Relaxed surfaces of Nb3Al (Pm-3n)

Miller indices refer to the conventional cell with roughly a = 5.1 Å. A slab's termination, or an adsorbate's site, needn't be the most stable one. Unless it was free, the lattice is the bulk crystal's, which may come from another functional.

A (100) slab (12 Al and 36 Nb atoms), relaxed in PBEsol with the first 18 atoms held:
48
Lattice="5.1439 0 0 0 10.2878 0 0 0 30.2117" pbc="T T F"
Nb 2.572 0 12.534
Nb 2.572 5.144 12.534
Al 0 0 13.82
Nb 1.286 2.572 13.82
Nb 3.858 2.572 13.82
Al 0 5.144 13.82
Nb 1.286 7.716 13.82
Nb 3.858 7.716 13.82
Nb 2.572 0 15.106
Nb 2.572 5.144 15.106
Nb 0 1.286 16.392
Al 2.572 2.572 16.392
Nb 0 3.858 16.392
Nb 0 6.43 16.392
Al 2.572 7.716 16.392
Nb 0 9.002 16.392
Nb 2.572 0 17.678
Nb 2.572 5.144 17.678
Nb 2.572 0 7.501
Al 0 5.144 8.635
Al 0 0 8.701
Nb 1.332 2.507 8.788
Nb 3.812 2.507 8.788
Nb 1.332 7.781 8.788
Nb 3.812 7.781 8.788
Nb 2.572 5.144 9.766
Nb 2.572 0 9.937
Nb 0 1.314 11.243
Nb 0 3.892 11.203
Nb 0 6.396 11.203
Nb 0 8.974 11.243
Al 2.572 2.596 11.288
Al 2.572 7.691 11.288
Al 0 0 18.907
Al 0 5.144 18.913
Nb 1.283 2.527 18.985
Nb 3.861 2.527 18.985
Nb 1.283 7.761 18.985
Nb 3.861 7.761 18.985
Nb 2.572 5.144 20.278
Nb 2.572 0 20.364
Nb 0 1.243 21.376
Nb 0 3.889 21.427
Nb 0 6.398 21.427
Nb 0 9.045 21.376
Al 2.572 2.592 21.547
Al 2.572 7.695 21.547
Nb 2.572 5.144 22.683

A (100) slab (6 Al and 18 Nb atoms), relaxed in PBEsol with the first 8 atoms held:
24
Lattice="5.1439 0 0 0 5.1439 0 0 0 28.9257" pbc="T T F"
Nb 1.286 0 12.534
Nb 3.858 0 12.534
Al 2.572 2.572 12.534
Nb 0 2.572 13.82
Al 0 0 15.106
Nb 2.572 1.286 15.106
Nb 2.572 3.858 15.106
Nb 0 2.572 16.392
Al 2.572 2.572 7.426
Nb 1.254 0 7.572
Nb 3.89 0 7.572
Nb 0 2.572 8.575
Nb 2.572 1.284 9.944
Nb 2.572 3.86 9.944
Al 0 0 10.029
Nb 0 2.572 11.283
Al 2.572 2.572 17.644
Nb 1.298 0 17.684
Nb 3.846 0 17.684
Nb 0 2.572 19.031
Nb 2.572 1.329 20.171
Nb 2.572 3.815 20.171
Al 0 0 20.26
Nb 0 2.572 21.434

A (211) slab (10 Al and 30 Nb atoms), relaxed in PBEsol:
40
Lattice="7.2746 0 0 0 8.9095 0 0 0 24.2299" pbc="T T F"
Nb 0.987 2.305 7.661
Nb 6.287 6.759 7.661
Al 3.648 1.377 7.982
Nb 5.566 3.517 8.011
Al 3.627 5.831 7.982
Nb 1.709 7.972 8.011
Nb 6.499 0.751 8.523
Nb 0.775 5.206 8.523
Nb 2.697 3.686 9.477
Nb 4.578 8.141 9.477
Nb 1.77 0.719 9.948
Nb 5.504 5.174 9.948
Al 0.016 2.959 10.125
Al 7.259 7.414 10.125
Nb 4.581 2.242 10.511
Nb 2.694 6.697 10.511
Nb 6.332 0.722 11.589
Nb 0.943 5.176 11.589
Al 3.637 0 12.115
Nb 1.894 2.227 12.115
Al 3.637 4.455 12.115
Nb 5.381 6.682 12.115
Nb 6.332 3.733 12.641
Nb 0.943 8.188 12.641
Nb 4.581 2.213 13.719
Nb 2.694 6.667 13.719
Al 0.016 1.496 14.105
Al 7.259 5.95 14.105
Nb 1.77 3.736 14.282
Nb 5.504 8.19 14.282
Nb 2.697 0.768 14.753
Nb 4.578 5.223 14.753
Nb 6.499 3.703 15.707
Nb 0.775 8.158 15.707
Nb 5.566 0.938 16.219
Al 3.648 3.078 16.248
Nb 1.709 5.393 16.219
Al 3.627 7.533 16.248
Nb 0.987 2.15 16.569
Nb 6.287 6.605 16.569

A (111) slab (16 Al and 48 Nb atoms), relaxed in PBEsol:
64
Lattice="7.2746 0 0 0 12.5999 0 0 0 26.6593" pbc="T T F"
Al 7.265 12.598 7.634
Nb 4.328 0.584 8.281
Nb 1.944 2.263 8.311
Nb 4.625 3.399 8.304
Nb 0.646 6.877 8.339
Nb 5.682 8.611 8.3
Nb 0.983 9.777 8.316
Al 7.272 4.197 8.98
Al 3.64 10.503 9
Nb 1.852 0.073 9.641
Nb 6.278 1.561 9.646
Nb 2.806 4.665 9.603
Nb 5.463 6.403 9.602
Nb 2.637 7.838 9.614
Nb 6.413 10.961 9.657
Al 3.633 2.097 10.499
Al 0.004 8.405 10.519
Nb 5.396 4.207 11.045
Nb 0.942 2.595 11.067
Nb 0.928 5.823 11.053
Nb 4.571 8.876 11.055
Nb 1.78 10.488 11.082
Nb 4.567 12.116 11.075
Al 0.008 0 11.876
Al 3.631 6.302 11.86
Nb 2.728 0.466 12.617
Nb 5.49 2.108 12.613
Nb 2.682 3.716 12.588
Nb 6.332 6.788 12.609
Nb 1.888 8.408 12.612
Nb 6.347 10.011 12.637
Al 7.259 4.207 13.324
Al 3.653 10.493 13.336
Nb 0.909 1.634 14.042
Nb 4.565 4.688 14.023
Nb 1.75 6.292 14.047
Nb 5.422 12.592 14.046
Nb 4.58 7.912 14.051
Nb 0.955 10.984 14.072
Al 3.629 2.1 14.783
Al 0.007 8.398 14.799
Nb 6.345 2.583 15.584
Nb 1.857 4.212 15.577
Nb 6.341 5.824 15.605
Nb 2.709 8.877 15.606
Nb 5.515 10.492 15.614
Nb 2.696 12.105 15.592
Al 3.634 6.295 16.141
Al 0.004 0.003 16.16
Nb 4.634 0.539 17.013
Nb 1.786 2.027 17.019
Nb 4.498 3.739 17.003
Nb 1 6.862 17.046
Nb 5.449 8.297 17.058
Nb 0.831 10.035 17.056
Al 7.272 4.197 17.659
Al 3.64 10.503 17.68
Nb 2.654 4.923 18.343
Nb 2.991 7.823 18.32
Nb 1.693 12.437 18.348
Nb 6.584 1.516 18.378
Nb 5.23 6.089 18.36
Nb 6.287 11.301 18.356
Al 3.647 2.102 19.026

A (210) slab (20 Al and 60 Nb atoms), relaxed in PBEsol:
80
Lattice="5.1439 0 0 0 23.0042 0 0 0 26.2821" pbc="T T F"
Al 0 22.925 7.573
Nb 0 4.634 8.167
Nb 0 16.165 8.153
Al 2.572 3.343 8.497
Al 2.572 14.891 8.493
Nb 2.572 0.387 8.579
Nb 2.572 6.185 8.633
Nb 2.572 11.837 8.605
Nb 2.572 17.707 8.642
Nb 1.362 9.203 8.733
Nb 3.782 9.203 8.733
Nb 1.33 20.72 8.731
Nb 3.813 20.72 8.731
Nb 0 2.315 9.114
Nb 0 13.889 9.178
Al 0 6.89 9.737
Al 0 18.391 9.757
Nb 0 11.456 10.132
Nb 0 0.017 10.309
Nb 2.572 13.173 10.747
Nb 2.572 1.69 10.816
Nb 1.296 4.593 10.775
Nb 3.847 4.593 10.775
Nb 2.572 7.489 10.778
Nb 1.294 16.077 10.779
Nb 3.85 16.077 10.779
Nb 2.572 18.981 10.802
Al 2.572 10.35 10.934
Al 2.572 21.858 10.949
Nb 0 9.165 11.441
Nb 0 20.664 11.463
Al 0 2.327 11.985
Al 0 13.789 11.962
Nb 0 6.864 12.581
Nb 0 18.375 12.602
Nb 2.572 2.903 13.089
Al 2.572 5.751 13.141
Nb 1.275 11.484 13.127
Nb 3.869 11.484 13.127
Nb 2.572 14.414 13.067
Al 2.572 17.253 13.141
Nb 1.275 0.018 13.155
Nb 3.869 0.018 13.155
Nb 2.572 8.599 13.193
Nb 2.572 20.092 13.215
Nb 0 4.638 13.701
Nb 0 16.131 13.68
Al 0 9.175 14.297
Al 0 20.717 14.32
Nb 0 2.337 14.841
Nb 0 13.842 14.82
Al 2.572 1.152 15.348
Al 2.572 12.648 15.333
Nb 2.572 4.013 15.504
Nb 1.296 6.909 15.507
Nb 3.847 6.909 15.507
Nb 2.572 9.812 15.466
Nb 2.572 15.526 15.481
Nb 1.294 18.429 15.503
Nb 3.85 18.429 15.503
Nb 2.572 21.334 15.535
Nb 0 11.485 15.973
Nb 0 0.046 16.15
Al 0 4.612 16.545
Al 0 16.115 16.525
Nb 0 20.617 17.104
Nb 0 9.187 17.169
Nb 1.362 2.299 17.549
Nb 3.782 2.299 17.549
Nb 2.572 5.318 17.649
Nb 1.33 13.787 17.551
Nb 3.813 13.787 17.551
Nb 2.572 16.8 17.64
Nb 2.572 11.115 17.703
Nb 2.572 22.669 17.677
Al 2.572 8.159 17.785
Al 2.572 19.616 17.789
Nb 0 6.868 18.115
Nb 0 18.341 18.13
Al 0 11.582 18.709

A (310) slab (28 Al and 84 Nb atoms), relaxed in PBEsol:
112
Lattice="5.1439 0 0 0 32.5328 0 0 0 26.1665" pbc="T T F"
Nb 1.337 30.045 7.723
Nb 3.807 30.045 7.723
Nb 2.572 16.806 7.831
Nb 2.572 0.115 7.934
Nb 0 4.457 7.999
Nb 0 20.889 8.05
Al 2.572 19.583 8.136
Al 2.572 3.155 8.175
Al 0 11.238 8.27
Al 0 27.609 8.317
Nb 0 18.397 8.631
Nb 0 2.071 8.725
Nb 2.572 5.925 8.672
Nb 2.572 22.367 8.708
Nb 1.338 8.9 9.134
Nb 3.806 8.9 9.134
Nb 1.338 25.246 9.25
Nb 3.806 25.246 9.25
Nb 2.572 11.562 9.329
Nb 0 15.949 9.416
Nb 2.572 27.998 9.384
Nb 0 32.083 9.4
Al 2.572 14.607 9.673
Al 0 6.46 9.866
Al 0 22.822 9.95
Al 2.572 30.859 10.028
Nb 0 13.387 10.146
Nb 2.572 17.505 10.104
Nb 2.572 1.174 10.2
Nb 0 29.618 10.347
Nb 1.292 4.035 10.592
Nb 3.852 4.035 10.592
Nb 1.279 20.37 10.581
Nb 3.865 20.37 10.581
Nb 2.572 6.906 10.978
Nb 0 10.96 10.991
Nb 2.572 23.212 11.065
Nb 0 27.253 11.153
Al 0 17.923 11.417
Al 0 1.613 11.486
Al 2.572 9.734 11.485
Al 2.572 26.053 11.631
Nb 2.572 12.574 11.706
Nb 0 8.492 11.847
Nb 0 24.817 11.937
Nb 2.572 28.862 12.025
Nb 1.268 15.425 12.123
Nb 3.876 15.425 12.123
Nb 1.274 31.701 12.34
Nb 3.87 31.701 12.34
Nb 2.572 18.323 12.59
Nb 2.572 2.081 12.659
Nb 0 6.056 12.683
Nb 0 22.345 12.75
Al 0 13.013 12.975
Al 2.572 4.88 13.083
Al 2.572 21.146 13.083
Al 0 29.279 13.192
Nb 0 19.947 13.416
Nb 0 3.704 13.483
Nb 2.572 7.678 13.508
Nb 2.572 23.969 13.576
Nb 1.274 10.591 13.827
Nb 3.87 10.591 13.827
Nb 1.268 26.867 14.044
Nb 3.876 26.867 14.044
Nb 2.572 13.431 14.141
Nb 0 17.476 14.23
Nb 0 1.268 14.32
Al 2.572 16.24 14.536
Nb 2.572 29.719 14.461
Al 2.572 0.026 14.682
Al 0 8.147 14.68
Al 0 24.37 14.75
Nb 0 15.039 15.013
Nb 2.572 19.081 15.102
Nb 2.572 2.853 15.189
Nb 0 31.333 15.175
Nb 1.292 5.725 15.575
Nb 3.852 5.725 15.575
Nb 1.279 21.923 15.585
Nb 3.865 21.923 15.585
Nb 0 12.675 15.82
Nb 2.572 8.586 15.967
Nb 0 28.906 16.02
Al 2.572 11.434 16.139
Nb 2.572 24.788 16.062
Al 0 19.471 16.217
Al 0 3.3 16.301
Al 2.572 27.686 16.493
Nb 0 10.21 16.766
Nb 2.572 14.295 16.782
Nb 0 26.343 16.751
Nb 2.572 30.73 16.838
Nb 1.338 17.047 16.917
Nb 3.806 17.047 16.917
Nb 1.338 0.86 17.033
Nb 3.806 0.86 17.033
Nb 0 7.688 17.441
Nb 2.572 3.835 17.495
Nb 2.572 19.926 17.458
Nb 0 23.895 17.535
Al 0 14.684 17.849
Al 0 31.055 17.897
Al 2.572 6.604 17.991
Al 2.572 22.709 18.031
Nb 0 21.404 18.117
Nb 0 5.303 18.168
Nb 2.572 9.645 18.232
Nb 2.572 25.487 18.335
Nb 1.337 12.248 18.444
Nb 3.807 12.248 18.444

A (110) slab (12 Al and 36 Nb atoms), relaxed in PBEsol:
48
Lattice="5.1439 0 0 0 14.5491 0 0 0 25.6918" pbc="T T F"
Nb 1.295 12.705 7.74
Nb 3.849 12.705 7.74
Nb 0 0.891 8.361
Nb 2.572 2.541 8.438
Nb 2.572 10.02 8.372
Nb 0 8.391 8.477
Al 0 3.655 9.118
Al 2.572 7.283 9.145
Al 0 10.911 9.394
Al 2.572 14.539 9.354
Nb 2.572 4.47 10.054
Nb 0 6.448 10.073
Nb 2.572 11.817 10.193
Nb 0 13.629 10.151
Nb 1.277 1.866 10.981
Nb 3.867 1.866 10.981
Nb 1.292 9.06 11.042
Nb 3.852 9.06 11.042
Nb 0 4.592 11.827
Nb 2.572 6.371 11.824
Nb 2.572 13.6 12.041
Nb 0 11.84 12.062
Al 0 0 12.846
Al 2.572 3.677 12.792
Al 0 7.275 12.846
Al 2.572 10.872 12.9
Nb 0 2.71 13.629
Nb 2.572 0.949 13.651
Nb 2.572 8.178 13.868
Nb 0 9.958 13.865
Nb 1.292 5.49 14.65
Nb 3.852 5.49 14.65
Nb 1.277 12.683 14.711
Nb 3.867 12.683 14.711
Nb 0 0.92 15.54
Nb 2.572 2.732 15.499
Nb 0 8.101 15.619
Nb 2.572 10.079 15.638
Al 2.572 0.01 16.338
Al 0 3.638 16.298
Al 2.572 7.266 16.546
Al 0 10.894 16.574
Nb 0 6.158 17.215
Nb 2.572 4.529 17.32
Nb 2.572 12.008 17.254
Nb 0 13.659 17.331
Nb 1.295 1.844 17.952
Nb 3.849 1.844 17.952

A (221) slab (24 Al and 72 Nb atoms), relaxed in PBEsol:
96
Lattice="11.5021 0 0 -4.6008 13.8025 0 0 0 25.0678" pbc="T T F"
Al 1.166 0.327 7.559
Nb 5.677 12.689 7.643
Nb 8.007 5.86 7.668
Nb 8.017 0.531 8.083
Nb 5.715 7.406 8.078
Nb -0.382 4.464 8.43
Nb 5.527 4.598 8.377
Al 2.402 4.659 8.369
Nb -2.786 11.462 8.388
Nb 3.166 11.482 8.402
Al 0.037 11.58 8.352
Nb 10.282 1.495 8.79
Nb 7.966 8.422 8.824
Nb 3.458 0.307 9.122
Nb 8.135 3.751 9.1
Nb 1.167 7.196 9.15
Nb 5.82 10.621 9.128
Al 5.797 1.918 9.232
Al 3.497 8.807 9.225
Nb 1.13 2.315 9.54
Nb -1.19 9.248 9.571
Nb -1.706 6.126 9.849
Nb 1.798 13.018 9.949
Nb 4.106 6.118 9.951
Nb -4.059 12.972 9.965
Al 4.64 13.036 10.148
Al 6.963 6.143 10.152
Nb 3.471 3.048 10.414
Nb 1.15 9.938 10.367
Nb 1.071 5.244 10.736
Nb 8.094 1.706 10.803
Nb 5.787 8.604 10.805
Nb -1.222 12.137 10.754
Al -1.153 3.456 10.876
Al -3.45 10.348 10.886
Nb 5.751 3.87 11.223
Nb 3.445 10.76 11.236
Nb 5.153 0.719 11.687
Al 2.316 0.778 11.684
Nb 10.997 0.802 11.702
Nb 2.847 7.622 11.682
Al 0.012 7.685 11.682
Nb 8.687 7.706 11.687
Nb 8.063 4.549 12.141
Nb 5.762 11.435 12.153
Nb -1.102 10.165 12.444
Nb 1.208 3.273 12.455
Al 3.455 4.991 12.54
Al 1.145 11.879 12.528
Nb 5.703 6.704 12.624
Nb 3.393 13.597 12.613
Nb -1.161 5.434 12.915
Nb -3.463 12.321 12.927
Nb 4.048 2.348 13.381
Al 6.886 2.289 13.383
Nb 9.707 2.266 13.366
Nb 1.754 9.247 13.385
Al 4.589 9.184 13.386
Nb 7.416 9.164 13.381
Nb 1.156 6.11 13.832
Nb -1.15 13 13.845
Al 8.05 6.522 14.182
Al 5.754 13.414 14.192
Nb 1.108 1.361 14.265
Nb 5.823 4.732 14.314
Nb -1.186 8.265 14.263
Nb 3.529 11.626 14.332
Nb 5.731 0.019 14.654
Nb 3.451 6.932 14.701
Al -0.04 3.833 14.92
Al -2.362 10.727 14.916
Nb 2.803 3.852 15.118
Nb 8.66 3.898 15.103
Nb 0.495 10.752 15.117
Nb 6.307 10.744 15.219
Nb 8.072 0.752 15.528
Nb 5.791 7.622 15.497
Al 3.405 1.15 15.836
Al 1.104 8.063 15.843
Nb 5.743 2.76 15.945
Nb -1.219 6.248 15.94
Nb 3.434 9.674 15.918
Nb -3.534 13.119 15.968
Nb 8.137 8.448 16.243
Nb 10.422 1.573 16.278
Nb 4.983 12.405 16.638
Al 4.563 5.29 16.716
Nb 1.435 5.387 16.666
Nb 7.387 5.408 16.68
Al 2.199 12.211 16.699
Nb -0.926 12.272 16.691
Nb 1.184 2.536 16.985
Nb -1.114 9.463 16.99
Nb -1.076 4.18 17.425
Nb -3.407 11.01 17.399
Al 8.035 2.74 17.508

A (321) slab (16 Al and 48 Nb atoms), relaxed in PBEsol:
64
Lattice="8.9095 0 0 2.9698 11.1121 0 0 0 25.0907" pbc="T T F"
Nb 3.454 8.529 7.587
Nb 5.229 5.912 7.792
Al 10.222 10.288 7.801
Nb 8.224 1.792 7.939
Nb 9.727 7.51 7.915
Al 5.894 10.319 7.855
Nb 5.065 1.1 8.146
Nb 3.671 3.806 8.251
Nb 9.515 4.476 8.805
Nb 2.267 1.854 8.874
Nb 6.691 3.464 9.082
Al 2.895 6.329 9.204
Al 7.463 6.339 9.223
Nb 8.17 9.082 9.16
Nb 5.125 8.117 9.395
Nb 3.658 10.948 9.394
Nb 6.653 0.645 10.106
Nb 11.14 8.912 10.144
Nb 5.174 5.145 10.417
Nb 6.755 10.758 10.445
Al 8.896 2.362 10.536
Al 4.46 2.397 10.551
Nb 2.21 4.135 10.787
Nb 9.593 6.958 10.844
Nb 8.211 4.903 11.527
Nb 6.658 7.782 11.538
Nb 2.213 1.186 11.847
Al 4.45 9.537 11.833
Nb 3.695 6.774 11.887
Al 8.909 9.525 11.887
Nb 8.187 0.164 12.186
Nb 6.66 2.998 12.207
Nb 5.219 0.971 12.883
Nb 3.692 3.805 12.905
Nb 0.756 2.782 13.243
Al 5.94 5.556 13.204
Nb 2.244 8.307 13.204
Al 1.489 5.543 13.258
Nb 8.191 7.299 13.552
Nb 6.638 10.177 13.564
Nb 5.256 8.123 14.247
Nb 3.73 10.946 14.303
Al 7.419 1.572 14.54
Al 2.983 1.606 14.555
Nb 8.094 4.323 14.645
Nb 9.675 9.936 14.674
Nb 3.709 6.169 14.947
Nb 5.227 3.324 14.985
Nb 2.281 4.132 15.696
Nb 9.724 6.964 15.695
Nb 6.679 5.999 15.931
Al 7.386 8.742 15.868
Al 3.044 8.752 15.886
Nb 5.188 0.505 16.009
Nb 0.703 2.115 16.217
Nb 5.334 10.605 16.286
Nb 8.208 0.163 16.84
Nb 6.814 2.869 16.944
Nb 3.655 2.177 17.151
Al 8.955 4.762 17.236
Nb 5.122 7.57 17.176
Al 4.627 4.792 17.29
Nb 9.62 9.168 17.299
Nb 2.486 6.551 17.503
